Relaxed structures: Pbcn MgNb2O6(100) on C2/c Ta2O5(100)

1 cell of MgNb2O6(100) on 1 of Ta2O5(100), with [001] along [010]; the film is strained by −3.0% and −3.5% in the plane and +3.4% along its normal. The learned potential PET-MAD placed the film on the substrate, for up to three pairs of terminations. DFT then relaxed up to 6 Å on each side of the interface, with the rest of the substrate held and the rest of the film rigid, and the same atoms of each slab alone.

The strained slab of Pbcn MgNb2O6(100) alone (6 Mg, 12 Nb and 36 O atoms), relaxed in r2SCAN+rVV10:
54
Lattice="4.8378 0 0 0 5.5109 0 0 0 34.56" pbc="T T F"
Mg 4.026 1.272 6.896
O 3.135 5.111 7.295
O 0.219 3.016 7.511
O 0.707 0.409 7.643
O 2.704 2.393 7.623
Nb 3.772 3.968 8.507
Nb 1.345 1.685 8.731
O 2.199 3.491 9.781
O 4.618 2.155 9.887
O 4.636 4.887 10.037
O 2.252 0.651 10.071
Nb 3.807 1.078 11.291
Nb 1.367 4.424 11.269
O 0.524 0.556 12.216
O 2.941 4.944 12.216
O 2.972 2.158 12.46
O 0.551 3.34 12.462
Mg 1.357 1.789 13.62
Mg 3.775 3.712 13.618
O 4.579 2.159 14.778
O 2.161 3.343 14.776
O 2.189 0.561 15.025
O 4.609 4.942 15.023
Nb 3.762 1.075 15.961
Nb 1.342 4.426 15.958
O 0.492 0.634 17.193
O 2.91 4.867 17.19
O 2.911 2.113 17.37
O 0.492 3.389 17.367
Nb 1.345 1.67 18.603
Nb 3.761 3.831 18.599
O 4.612 2.188 19.538
O 2.192 3.313 19.537
O 2.164 0.587 19.784
O 4.58 4.911 19.784
Mg 3.78 0.957 20.941
Mg 1.359 4.544 20.942
O 0.553 0.582 22.103
O 2.974 4.919 22.101
O 2.943 2.191 22.342
O 0.525 3.312 22.343
Nb 1.384 1.677 23.264
Nb 3.783 3.83 23.294
O 4.667 2.092 24.491
O 2.211 3.381 24.533
O 2.19 0.605 24.673
O 4.611 4.76 24.779
Nb 3.763 1.056 25.829
Nb 1.354 4.302 26.065
O 0.294 0.362 26.932
O 3.142 2.334 26.923
O 2.647 5.243 27.048
O 0.736 3.162 27.289
Mg 1.613 1.486 27.641
